Relaxed structures from a DFT study of Se on Si's site at the single Shockley stacking fault (3,1) on (0001) in SiC (P63mc); 4H polytype

They can include metastable forms, forms that only their symmetry keeps from distorting, and reference structures, such as a clean host or a free molecule. Many lattices were held, and may come from another functional. Learned potentials proposed many of the starting structures, and made any amorphous part.

A periodic cell with the fault and a point defect at one site (144 C, 1 Se and 143 Si atoms), relaxed in r2SCAN:
288
Lattice="9.2277 -5.3276 0 0 10.6552 0 -1.538 -0.8879 30.2142" pbc="T T T"
Si 7.689 -2.665 -0.002
Si 0 -0.001 -0.002
Si 3.075 -0.001 -0.002
Si 6.151 -0.001 -0.002
Si 1.537 2.663 -0.002
Si 4.613 2.663 -0.002
Si 7.689 2.663 -0.002
Si -0.001 5.327 -0.002
Si 3.075 5.327 -0.002
Si 6.151 5.327 -0.002
Si 1.537 7.991 -0.002
Si 4.613 7.991 -0.002
C 4.613 -2.665 1.89
C 7.689 -2.665 1.89
C -0.001 -0.001 1.891
C 3.075 -0.001 1.891
C 6.151 -0.001 1.89
C 1.537 2.663 1.891
C 4.613 2.663 1.891
C 7.689 2.663 1.89
C -0.001 5.327 1.89
C 3.075 5.326 1.89
C 6.151 5.327 1.89
C 1.537 7.991 1.89
Si 7.689 -4.441 2.513
Si 3.075 -1.777 2.513
Si 6.15 -1.777 2.512
Si 1.537 0.887 2.513
Si 4.613 0.887 2.513
Si 7.688 0.887 2.512
Si -0.001 3.551 2.513
Si 3.075 3.551 2.513
Si 6.151 3.551 2.513
Si 1.537 6.214 2.512
Si 4.613 6.214 2.512
Si -0.001 8.878 2.513
C 7.688 -4.441 4.399
C 3.073 -1.778 4.4
C 6.149 -1.777 4.397
C 1.536 0.886 4.4
C 4.612 0.887 4.4
C 7.687 0.887 4.398
C 3.074 3.55 4.4
C -0.003 3.55 4.4
C 6.15 3.551 4.399
C 1.535 6.214 4.397
C 4.612 6.214 4.398
C -0.002 8.878 4.399
Si 6.149 -3.553 5.029
Si 1.535 -0.889 5.03
Si 4.612 -0.89 5.028
Si 7.686 -0.889 5.027
Si -0.002 1.774 5.03
Si 3.073 1.774 5.031
Si 6.15 1.775 5.029
Si 1.536 4.439 5.028
Si 4.613 4.438 5.029
Si 7.688 4.438 5.03
Si -0.002 7.101 5.029
Si 3.073 7.1 5.027
C 6.148 -3.552 6.92
C 1.535 -0.89 6.923
C 4.611 -0.89 6.92
C 7.684 -0.888 6.918
C -0.003 1.774 6.923
C 3.072 1.774 6.925
C 6.151 1.776 6.921
C 1.535 4.438 6.92
C 4.614 4.439 6.921
C 7.689 4.439 6.921
C -0.002 7.101 6.92
C 3.073 7.098 6.918
Si 7.686 -4.441 7.548
Si 3.074 -1.784 7.536
Si 6.149 -1.777 7.545
Si 4.615 0.887 7.541
Si 7.688 0.887 7.545
Si -0.008 3.554 7.536
Si 3.076 3.553 7.542
Si 6.153 3.552 7.546
Si 1.535 6.213 7.545
Si 4.613 6.214 7.545
Si -0.003 8.876 7.547
Si 1.533 0.885 7.551
C 7.686 -4.438 9.427
C 3.075 -1.787 9.419
C 6.15 -1.776 9.435
C 1.532 0.884 9.45
C 4.617 0.887 9.429
C 7.688 0.888 9.432
C -0.01 3.556 9.419
C 3.077 3.554 9.429
C 6.154 3.553 9.432
C 1.537 6.214 9.435
C 4.613 6.214 9.432
C 0 8.875 9.427
Si 3.078 -0.013 10.019
Si 1.527 2.672 10.019
Si 4.614 -2.667 10.061
Si 7.686 -2.669 10.062
Si -0.019 -0.011 10.096
Si 6.156 -0.002 10.068
Si 4.618 2.666 10.06
Si 7.692 2.664 10.07
Si -0.003 5.329 10.061
Si 3.077 5.332 10.068
Si 6.153 5.329 10.07
Si 1.532 7.991 10.062
C -0.087 -0.05 11.93
C 3.19 -0.084 11.903
C 1.522 2.805 11.903
C 4.617 -2.664 11.96
C 7.682 -2.669 11.959
C 6.171 -0.004 11.963
C 7.686 2.648 11.965
C 4.622 2.669 11.951
C 0.001 5.33 11.96
C 3.082 5.346 11.963
C 6.136 5.332 11.965
C 1.529 7.988 11.959
Si 7.701 -4.456 12.577
Si 3.068 -1.823 12.591
Si 6.15 -1.777 12.587
Si 4.654 0.904 12.602
Si 7.693 0.888 12.588
Si -0.045 3.569 12.591
Si 3.11 3.578 12.602
Si 6.159 3.556 12.582
Si 1.536 6.214 12.587
Si 4.616 6.218 12.588
Si -0.008 8.897 12.577
Se 1.969 1.137 12.787
C 7.678 -4.442 14.477
C 3.069 -1.775 14.479
C 6.149 -1.779 14.478
C 4.628 0.879 14.491
C 7.691 0.883 14.48
C -0.002 3.545 14.479
C 3.075 3.568 14.491
C 6.149 3.55 14.478
C 1.534 6.215 14.478
C 4.61 6.22 14.479
C -0.008 8.87 14.477
C 1.509 0.872 14.657
Si 6.146 -3.552 15.103
Si 1.517 -0.936 15.134
Si 4.617 -0.891 15.11
Si 7.682 -0.888 15.108
Si -0.052 1.782 15.134
Si 3.108 1.794 15.12
Si 6.16 1.775 15.112
Si 1.537 4.444 15.11
Si 4.617 4.447 15.112
Si 7.688 4.439 15.104
Si -0.004 7.099 15.103
Si 3.073 7.097 15.108
C 6.151 -3.55 16.995
C 1.54 -0.894 17.011
C 4.613 -0.889 16.997
C 7.688 -0.888 16.996
C -0.004 1.781 17.011
C 3.089 1.783 17.012
C 6.156 1.779 16.999
C 1.536 4.44 16.997
C 4.618 4.442 16.999
C 7.691 4.44 16.995
C 0.001 7.102 16.995
C 3.075 7.102 16.996
Si 4.613 -2.665 17.627
Si 7.684 -2.66 17.635
Si -0.002 -0.001 17.63
Si 3.08 0.003 17.63
Si 6.151 0.002 17.626
Si 1.542 2.666 17.63
Si 4.622 2.668 17.637
Si 7.692 2.665 17.628
Si -0.001 5.327 17.627
Si 3.077 5.326 17.626
Si 6.154 5.329 17.628
Si 1.539 7.985 17.635
C 4.613 -2.665 19.52
C 7.688 -2.662 19.524
C 0 0 19.521
C 3.076 0 19.522
C 6.151 0.001 19.519
C 1.538 2.664 19.522
C 4.618 2.666 19.526
C 7.692 2.664 19.52
C -0.001 5.327 19.52
C 3.076 5.327 19.519
C 6.153 5.329 19.52
C 1.538 7.989 19.524
Si 1.538 -0.889 20.15
Si 4.614 -0.888 20.149
Si 7.689 -0.887 20.15
Si 0 1.776 20.15
Si 3.077 1.777 20.15
Si 1.538 4.44 20.149
Si 7.69 4.44 20.15
Si 3.076 7.102 20.15
Si 6.151 -3.552 20.151
Si 6.154 1.776 20.15
Si 4.615 4.441 20.15
Si 0 7.102 20.151
C 6.151 -3.552 22.042
C 1.537 -0.889 22.041
C 4.614 -0.889 22.041
C 7.689 -0.888 22.041
C -0.001 1.775 22.041
C 3.076 1.775 22.041
C 6.152 1.775 22.042
C 1.537 4.439 22.041
C 4.613 4.44 22.042
C 7.689 4.439 22.042
C -0.001 7.103 22.042
C 3.076 7.103 22.041
Si 4.613 -2.664 22.665
Si 7.689 -2.664 22.665
Si -0.001 -0.001 22.665
Si 3.075 0 22.665
Si 6.151 -0.001 22.665
Si 1.538 2.663 22.665
Si 4.614 2.663 22.665
Si 7.689 2.663 22.665
Si -0.001 5.327 22.665
Si 3.075 5.327 22.665
Si 6.151 5.327 22.665
Si 1.537 7.991 22.665
C 4.613 -2.665 24.551
C 7.689 -2.665 24.551
C -0.001 -0.001 24.551
C 3.075 -0.001 24.551
C 6.151 -0.001 24.551
C 1.537 2.663 24.551
C 4.613 2.663 24.551
C 7.689 2.663 24.551
C -0.001 5.327 24.551
C 3.075 5.327 24.551
C 6.151 5.327 24.551
C 1.537 7.991 24.551
Si 7.689 -4.44 25.181
Si 3.075 -1.777 25.181
Si 6.151 -1.777 25.181
Si 1.537 0.887 25.181
Si 4.613 0.887 25.181
Si 7.689 0.887 25.181
Si -0.001 3.551 25.181
Si 3.075 3.551 25.181
Si 6.151 3.551 25.181
Si 1.537 6.215 25.181
Si 4.613 6.215 25.181
Si -0.001 8.879 25.181
C 7.689 -4.44 27.073
C 3.075 -1.777 27.073
C 6.151 -1.777 27.073
C 1.537 0.887 27.073
C 4.613 0.887 27.073
C 7.689 0.887 27.073
C -0.001 3.551 27.073
C 3.075 3.551 27.073
C 6.151 3.551 27.073
C 1.537 6.215 27.073
C 4.613 6.215 27.073
C -0.001 8.879 27.073
Si 4.613 -2.665 27.696
Si 7.689 -2.665 27.696
Si -0.001 -0.001 27.696
Si 3.075 -0.001 27.696
Si 6.151 -0.001 27.696
Si 1.537 2.663 27.696
Si 4.613 2.663 27.696
Si 7.689 2.663 27.696
Si -0.001 5.327 27.696
Si 3.075 5.327 27.696
Si 6.151 5.327 27.696
Si 1.537 7.991 27.696
C 4.613 -2.664 29.583
C 7.689 -2.665 29.582
C 0 -0.001 29.583
C 3.075 -0.001 29.582
C 6.151 -0.001 29.582
C 1.538 2.663 29.582
C 4.614 2.663 29.582
C 7.689 2.663 29.583
C 0 5.327 29.583
C 3.076 5.327 29.582
C 6.152 5.327 29.583
C 1.538 7.991 29.582

A periodic cell with the fault and a point defect at one site (144 C, 1 Se and 143 Si atoms), relaxed in r2SCAN:
288
Lattice="9.2277 -5.3276 0 0 10.6552 0 -1.538 -0.8879 30.2142" pbc="T T T"
Si 4.614 -2.664 0.002
Si 7.69 -2.664 0.002
Si 0 -0.001 0.003
Si 3.076 -0.001 0.002
Si 6.152 0 0.002
Si 1.538 2.663 0.002
Si 4.614 2.663 0.002
Si 7.69 2.663 0.002
Si 0 5.327 0.002
Si 3.076 5.327 0.002
Si 6.152 5.327 0.002
Si 1.538 7.991 0.002
C 4.613 -2.664 1.894
C 7.69 -2.664 1.895
C 0 0 1.895
C 3.076 0 1.895
C 6.151 0 1.894
C 1.538 2.663 1.895
C 4.614 2.664 1.894
C 7.69 2.664 1.894
C 0 5.327 1.894
C 3.076 5.327 1.894
C 6.152 5.328 1.894
C 1.538 7.991 1.895
Si 7.69 -4.44 2.519
Si 3.075 -1.776 2.519
Si 6.151 -1.776 2.517
Si 1.538 0.888 2.519
Si 4.613 0.888 2.519
Si 7.69 0.888 2.516
Si 0 3.551 2.519
Si 3.076 3.551 2.519
Si 6.152 3.552 2.517
Si 1.538 6.215 2.517
Si 4.614 6.215 2.516
Si 0 8.879 2.519
C 7.69 -4.439 4.405
C 3.074 -1.776 4.405
C 6.15 -1.776 4.401
C 1.537 0.888 4.405
C 4.612 0.888 4.405
C 7.689 0.888 4.401
C -0.001 3.551 4.405
C 3.075 3.551 4.405
C 6.152 3.552 4.402
C 1.537 6.214 4.402
C 4.613 6.216 4.401
C 0 8.88 4.405
Si 6.15 -3.551 5.032
Si 1.537 -0.886 5.038
Si 4.613 -0.888 5.035
Si 7.687 -0.888 5.032
Si 0.001 1.775 5.038
Si 3.073 1.775 5.038
Si 6.152 1.777 5.032
Si 1.537 4.44 5.034
Si 4.615 4.44 5.032
Si 7.689 4.439 5.035
Si -0.001 7.102 5.032
Si 3.075 7.102 5.032
C 6.148 -3.549 6.923
C 1.537 -0.886 6.934
C 4.611 -0.887 6.927
C 7.685 -0.887 6.922
C 0.001 1.775 6.934
C 3.073 1.775 6.934
C 6.153 1.778 6.923
C 1.537 4.439 6.926
C 4.616 4.441 6.922
C 7.689 4.44 6.926
C -0.001 7.1 6.923
C 3.074 7.1 6.923
Si 7.684 -4.436 7.546
Si 3.074 -1.782 7.547
Si 4.617 0.891 7.546
Si 7.688 0.888 7.549
Si -0.007 3.555 7.546
Si 3.081 3.555 7.546
Si 4.613 6.216 7.549
Si -0.001 8.873 7.546
Si 6.149 -1.775 7.551
Si 1.537 0.888 7.57
Si 6.152 3.553 7.551
Si 1.537 6.213 7.551
C 7.677 -4.434 9.428
C 3.076 -1.789 9.428
C 6.149 -1.774 9.44
C 4.625 0.893 9.428
C 7.689 0.889 9.435
C -0.013 3.561 9.426
C 3.087 3.561 9.426
C 6.153 3.554 9.44
C 1.537 6.213 9.44
C 4.613 6.216 9.434
C -0.002 8.866 9.428
C 1.537 0.89 9.49
Si 4.616 -2.667 10.07
Si 7.689 -2.663 10.064
Si -0.037 -0.021 10.05
Si 3.11 -0.02 10.05
Si 6.156 0 10.07
Si 1.537 2.71 10.05
Si 4.614 2.665 10.064
Si 7.686 2.66 10.07
Si -0.003 5.333 10.07
Si 3.078 5.332 10.07
Si 6.146 5.328 10.07
Si 1.537 7.991 10.064
C -0.202 -0.119 11.908
C 3.275 -0.117 11.909
C 1.538 2.912 11.901
C 4.634 -2.687 11.966
C 7.692 -2.664 11.963
C 6.182 -0.005 11.966
C 7.669 2.64 11.967
C 4.611 2.664 11.963
C 6.121 5.324 11.966
C -0.013 5.36 11.966
C 3.088 5.361 11.966
C 1.538 7.994 11.963
Si 7.638 -4.44 12.591
Si 3.103 -1.821 12.592
Si 6.153 -1.776 12.587
Se 1.539 0.888 12.568
Si 4.665 0.888 12.591
Si 7.688 0.89 12.594
Si -0.025 3.601 12.59
Si 3.1 3.601 12.59
Si 6.15 3.552 12.587
Si 1.537 6.218 12.587
Si 4.615 6.218 12.594
Si -0.027 8.834 12.592
C 7.684 -4.438 14.482
C 3.079 -1.782 14.482
C 6.152 -1.775 14.48
C 4.62 0.889 14.482
C 7.69 0.888 14.486
C -0.003 3.557 14.481
C 3.08 3.557 14.481
C 6.152 3.552 14.48
C 1.538 6.215 14.481
C 4.615 6.216 14.486
C -0.002 8.873 14.482
C 1.539 0.886 14.607
Si 6.147 -3.549 15.111
Si 1.538 -0.921 15.126
Si 4.616 -0.889 15.107
Si 7.686 -0.884 15.111
Si -0.027 1.792 15.125
Si 3.104 1.792 15.125
Si 6.157 1.778 15.111
Si 1.539 4.442 15.107
Si 4.619 4.443 15.111
Si 7.688 4.439 15.107
Si 0 7.098 15.111
Si 3.077 7.098 15.111
C 6.151 -3.55 16.999
C 1.538 -0.895 17.007
C 4.614 -0.888 16.996
C 7.689 -0.888 16.999
C -0.005 1.779 17.006
C 3.083 1.78 17.006
C 6.154 1.777 17
C 1.539 4.44 16.996
C 4.617 4.44 16.999
C 7.691 4.44 16.996
C 0.001 7.102 17
C 3.076 7.102 17
Si 4.613 -2.664 17.629
Si 7.684 -2.66 17.635
Si -0.001 -0.001 17.629
Si 3.078 -0.001 17.629
Si 6.152 0.001 17.629
Si 1.539 2.666 17.629
Si 4.621 2.667 17.636
Si 7.692 2.664 17.629
Si 0 5.327 17.629
Si 3.077 5.327 17.629
Si 6.153 5.329 17.629
Si 1.539 7.984 17.636
C 4.613 -2.664 19.521
C 7.689 -2.663 19.525
C 0 -0.001 19.521
C 3.076 0 19.521
C 6.152 0 19.522
C 1.538 2.663 19.521
C 4.616 2.664 19.525
C 7.691 2.663 19.522
C 0 5.326 19.522
C 3.077 5.326 19.522
C 6.153 5.328 19.522
C 1.538 7.989 19.525
Si 6.151 -3.552 20.152
Si 1.538 -0.889 20.151
Si 4.614 -0.888 20.151
Si 7.689 -0.888 20.152
Si 0 1.776 20.151
Si 3.077 1.776 20.151
Si 6.153 1.776 20.152
Si 1.538 4.439 20.151
Si 4.615 4.44 20.152
Si 7.69 4.439 20.151
Si 0 7.102 20.152
Si 3.076 7.102 20.152
C 6.151 -3.553 22.043
C 1.538 -0.889 22.043
C 4.614 -0.889 22.043
C 7.689 -0.889 22.043
C 0 1.775 22.042
C 3.076 1.775 22.042
C 6.152 1.775 22.043
C 1.538 4.439 22.043
C 4.614 4.439 22.043
C 7.689 4.438 22.043
C -0.001 7.102 22.043
C 3.076 7.102 22.043
Si 4.614 -2.665 22.667
Si 7.689 -2.665 22.667
Si 0 -0.001 22.667
Si 3.076 -0.001 22.667
Si 6.152 -0.001 22.667
Si 1.538 2.663 22.667
Si 4.614 2.663 22.667
Si 7.69 2.663 22.668
Si 0 5.327 22.667
Si 3.076 5.327 22.667
Si 6.152 5.327 22.667
Si 1.538 7.99 22.667
C 4.614 -2.665 24.553
C 7.69 -2.665 24.553
C 0 -0.001 24.553
C 3.076 -0.001 24.553
C 6.152 -0.001 24.553
C 1.538 2.663 24.553
C 4.614 2.663 24.553
C 7.69 2.662 24.553
C 0 5.326 24.553
C 3.076 5.326 24.553
C 6.152 5.326 24.553
C 1.538 7.99 24.553
Si 7.69 -4.441 25.184
Si 3.076 -1.777 25.184
Si 6.152 -1.777 25.184
Si 1.538 0.887 25.184
Si 4.614 0.887 25.184
Si 7.69 0.887 25.184
Si 0 3.551 25.184
Si 3.076 3.551 25.184
Si 6.152 3.551 25.184
Si 1.538 6.214 25.184
Si 4.614 6.214 25.184
Si 0 8.878 25.184
C 7.69 -4.441 27.076
C 3.076 -1.777 27.076
C 6.152 -1.777 27.076
C 1.538 0.887 27.076
C 4.614 0.887 27.076
C 7.69 0.887 27.076
C 0 3.551 27.076
C 3.076 3.551 27.076
C 6.152 3.551 27.076
C 1.538 6.215 27.076
C 4.614 6.215 27.076
C 0 8.878 27.076
Si 4.614 -2.665 27.7
Si 7.69 -2.665 27.7
Si 0 -0.001 27.7
Si 3.076 -0.001 27.7
Si 6.152 -0.001 27.7
Si 1.538 2.663 27.699
Si 4.614 2.663 27.7
Si 7.69 2.663 27.7
Si 0 5.327 27.7
Si 3.076 5.327 27.7
Si 6.152 5.327 27.7
Si 1.538 7.991 27.7
C 4.614 -2.664 29.586
C 7.69 -2.664 29.586
C 0 -0.001 29.586
C 3.076 0 29.586
C 6.152 0 29.586
C 1.538 2.663 29.586
C 4.614 2.663 29.586
C 7.69 2.663 29.586
C 0 5.327 29.586
C 3.076 5.327 29.586
C 6.152 5.327 29.586
C 1.538 7.991 29.586

A periodic cell with the fault and a point defect at one site (144 C, 1 Se and 143 Si atoms), relaxed in r2SCAN:
288
Lattice="9.2277 -5.3276 0 0 10.6552 0 -1.538 -0.8879 30.2142" pbc="T T T"
Si 9.227 -5.326 0.001
Si 4.613 -2.662 0.001
Si 7.689 -2.662 0.001
Si 3.075 0.002 0.001
Si 6.15 0.002 0
Si 9.227 0.001 0.001
Si 1.537 2.666 0.001
Si 4.613 2.665 0.001
Si 7.689 2.665 0.001
Si 3.075 5.329 0
Si 6.151 5.329 0.001
Si 1.537 7.993 0.001
C 4.61 -2.663 1.892
C 7.687 -2.663 1.892
C -0.003 0.001 1.892
C 3.073 0.001 1.893
C 6.148 0.001 1.891
C 1.535 2.664 1.893
C 4.61 2.664 1.893
C 7.687 2.664 1.892
C -0.003 5.328 1.892
C 3.073 5.327 1.891
C 6.149 5.328 1.892
C 1.535 7.992 1.892
Si 7.686 -4.439 2.516
Si 3.072 -1.775 2.516
Si 6.148 -1.775 2.514
Si 1.534 0.888 2.516
Si 4.61 0.888 2.517
Si 7.685 0.887 2.515
Si -0.004 3.552 2.516
Si 3.072 3.551 2.517
Si 6.148 3.552 2.515
Si 1.535 6.215 2.515
Si 4.609 6.215 2.514
Si -0.003 8.88 2.516
C 7.683 -4.44 4.401
C 3.07 -1.777 4.402
C 6.145 -1.776 4.399
C 1.532 0.886 4.401
C 4.607 0.887 4.404
C 7.682 0.885 4.399
C -0.006 3.55 4.402
C 3.07 3.549 4.404
C 6.145 3.55 4.4
C 1.533 6.212 4.399
C 4.606 6.213 4.399
C -0.005 8.877 4.401
Si 6.141 -3.552 5.026
Si 1.532 -0.889 5.033
Si 4.607 -0.889 5.033
Si 7.683 -0.891 5.032
Si -0.005 1.773 5.033
Si 3.068 1.773 5.037
Si 6.146 1.774 5.032
Si 1.532 4.437 5.033
Si 4.608 4.438 5.032
Si 7.683 4.437 5.03
Si -0.007 7.097 5.027
Si 3.068 7.102 5.032
C 6.134 -3.551 6.912
C 1.53 -0.89 6.926
C 4.605 -0.889 6.926
C 7.681 -0.894 6.925
C -0.008 1.772 6.926
C 3.065 1.771 6.933
C 6.145 1.774 6.925
C 1.532 4.435 6.926
C 4.608 4.437 6.925
C 7.682 4.437 6.919
C -0.009 7.09 6.912
C 3.065 7.101 6.925
Si 7.669 -4.436 7.533
Si 3.067 -1.779 7.548
Si 6.142 -1.781 7.548
Si 4.609 0.888 7.549
Si 7.682 0.882 7.548
Si -0.008 3.547 7.547
Si 3.072 3.549 7.549
Si 1.528 6.211 7.548
Si 4.604 6.214 7.548
Si -0.008 8.862 7.533
Si 1.525 0.882 7.562
Si 6.148 3.551 7.551
C 7.655 -4.427 9.397
C 3.07 -1.779 9.439
C 6.141 -1.78 9.437
C 4.611 0.888 9.438
C 7.68 0.879 9.434
C -0.006 3.549 9.439
C 3.074 3.55 9.438
C 6.148 3.55 9.44
C 1.529 6.209 9.437
C 4.6 6.213 9.434
C -0.007 8.844 9.397
C 1.511 0.873 9.475
Si -0.09 -0.051 10.043
Si 3.075 -0.004 10.046
Si 1.534 2.666 10.046
Si 4.606 -2.67 10.065
Si 7.682 -2.674 10.057
Si 6.148 -0.008 10.068
Si 4.613 2.664 10.067
Si 7.685 2.658 10.073
Si -0.009 5.325 10.065
Si 3.066 5.329 10.068
Si 6.143 5.327 10.073
Si 1.525 7.99 10.057
C -0.384 -0.222 11.793
C 4.605 -2.664 11.964
C 7.686 -2.68 11.957
C 3.198 -0.024 11.955
C 6.16 -0.026 11.966
C 7.65 2.588 11.968
C 4.615 2.664 11.966
C 1.579 2.782 11.955
C -0.005 5.321 11.963
C 3.058 5.348 11.966
C 6.066 5.332 11.968
C 1.522 7.996 11.957
Si 7.623 -4.475 12.556
Si 3.071 -1.803 12.594
Si 6.148 -1.788 12.586
Se 1.583 0.915 12.624
Si 4.673 0.903 12.604
Si 7.68 0.853 12.593
Si -0.026 3.561 12.594
Si 3.119 3.596 12.604
Si 6.154 3.553 12.58
Si 1.525 6.218 12.586
Si 4.579 6.225 12.593
Si -0.064 8.839 12.556
C 7.701 -4.437 14.466
C 3.083 -1.77 14.48
C 6.16 -1.774 14.478
C 4.64 0.897 14.49
C 7.702 0.885 14.485
C 0.009 3.554 14.48
C 3.097 3.569 14.49
C 6.163 3.559 14.479
C 1.543 6.221 14.479
C 4.617 6.227 14.485
C 0.008 8.888 14.466
C 1.601 0.924 14.614
Si 6.162 -3.548 15.103
Si 1.547 -0.907 15.121
Si 4.628 -0.883 15.108
Si 7.695 -0.884 15.111
Si -0.012 1.793 15.121
Si 3.139 1.812 15.149
Si 6.176 1.786 15.113
Si 1.55 4.449 15.108
Si 7.702 4.446 15.1
Si 4.634 4.456 15.113
Si 0.008 7.11 15.103
Si 3.081 7.106 15.111
C 6.164 -3.545 16.995
C 1.549 -0.881 17.002
C 4.625 -0.882 16.996
C 7.7 -0.884 16.998
C 0.011 1.782 17.002
C 3.106 1.793 17.023
C 6.168 1.785 17.001
C 1.549 4.446 16.996
C 4.63 4.449 17.002
C 7.702 4.446 16.994
C 0.012 7.111 16.995
C 3.085 7.111 16.998
Si 4.625 -2.658 17.626
Si 7.698 -2.657 17.632
Si 0.008 0.004 17.63
Si 3.092 0.009 17.631
Si 6.164 0.007 17.628
Si 1.554 2.673 17.631
Si 4.639 2.678 17.644
Si 7.704 2.672 17.629
Si 0.011 5.334 17.626
Si 3.088 5.334 17.628
Si 6.166 5.336 17.629
Si 1.548 7.995 17.632
C 4.624 -2.658 19.519
C 7.699 -2.658 19.522
C 0.01 0.006 19.52
C 3.086 0.006 19.522
C 6.161 0.007 19.52
C 1.548 2.67 19.522
C 4.629 2.673 19.531
C 7.701 2.67 19.521
C 0.009 5.334 19.519
C 3.086 5.333 19.521
C 6.163 5.335 19.521
C 1.548 7.997 19.522
Si 7.699 -0.882 20.15
Si 6.161 -3.546 20.151
Si 1.547 -0.882 20.151
Si 4.624 -0.883 20.15
Si 0.009 1.782 20.151
Si 3.087 1.783 20.151
Si 6.164 1.782 20.154
Si 1.547 4.446 20.15
Si 4.625 4.448 20.154
Si 7.699 4.446 20.151
Si 0.01 7.109 20.151
Si 3.086 7.109 20.15
C 6.159 -3.547 22.042
C 1.545 -0.883 22.042
C 4.621 -0.883 22.042
C 7.697 -0.883 22.041
C 0.007 1.781 22.042
C 3.083 1.781 22.042
C 6.16 1.78 22.044
C 1.545 4.445 22.042
C 4.621 4.446 22.044
C 7.697 4.444 22.043
C 0.007 7.108 22.042
C 3.083 7.109 22.042
Si 4.62 -2.659 22.667
Si 7.696 -2.659 22.666
Si 0.006 0.005 22.667
Si 3.083 0.005 22.666
Si 6.159 0.004 22.667
Si 1.544 2.669 22.666
Si 4.621 2.669 22.667
Si 7.697 2.668 22.667
Si 0.007 5.332 22.667
Si 3.082 5.333 22.667
Si 6.159 5.333 22.667
Si 1.544 7.996 22.666
C 4.618 -2.66 24.552
C 7.694 -2.66 24.552
C 0.005 0.004 24.552
C 3.081 0.004 24.552
C 6.156 0.003 24.552
C 1.542 2.668 24.552
C 4.618 2.668 24.552
C 7.695 2.668 24.553
C 0.004 5.331 24.552
C 3.08 5.332 24.552
C 6.157 5.332 24.552
C 1.542 7.995 24.552
Si 7.694 -4.436 25.183
Si 3.08 -1.772 25.183
Si 6.156 -1.772 25.183
Si 1.542 0.891 25.183
Si 4.618 0.892 25.183
Si 7.694 0.891 25.183
Si 0.004 3.555 25.183
Si 3.08 3.556 25.183
Si 6.156 3.556 25.183
Si 1.542 6.219 25.183
Si 4.618 6.219 25.183
Si 0.004 8.883 25.183
C 7.691 -4.437 27.075
C 3.077 -1.773 27.075
C 6.153 -1.774 27.075
C 1.539 0.89 27.074
C 4.615 0.89 27.075
C 7.691 0.89 27.075
C 0.001 3.554 27.075
C 3.077 3.554 27.075
C 6.153 3.554 27.075
C 1.539 6.218 27.075
C 4.615 6.218 27.075
C 0.001 8.882 27.075
Si 4.615 -2.661 27.698
Si 7.691 -2.661 27.699
Si 0.001 0.002 27.699
Si 3.077 0.002 27.698
Si 6.153 0.002 27.698
Si 1.539 2.666 27.698
Si 4.615 2.666 27.699
Si 7.691 2.666 27.699
Si 0.001 5.33 27.699
Si 3.077 5.33 27.698
Si 6.153 5.33 27.699
Si 1.539 7.994 27.698
C 4.613 -2.662 29.584
C 7.689 -2.662 29.584
C -0.001 0.002 29.584
C 3.075 0.002 29.584
C 6.151 0.002 29.584
C 1.537 2.665 29.584
C 4.613 2.666 29.584
C 7.689 2.666 29.584
C -0.001 5.329 29.584
C 3.075 5.329 29.584
C 6.151 5.33 29.584
C 1.537 7.993 29.584
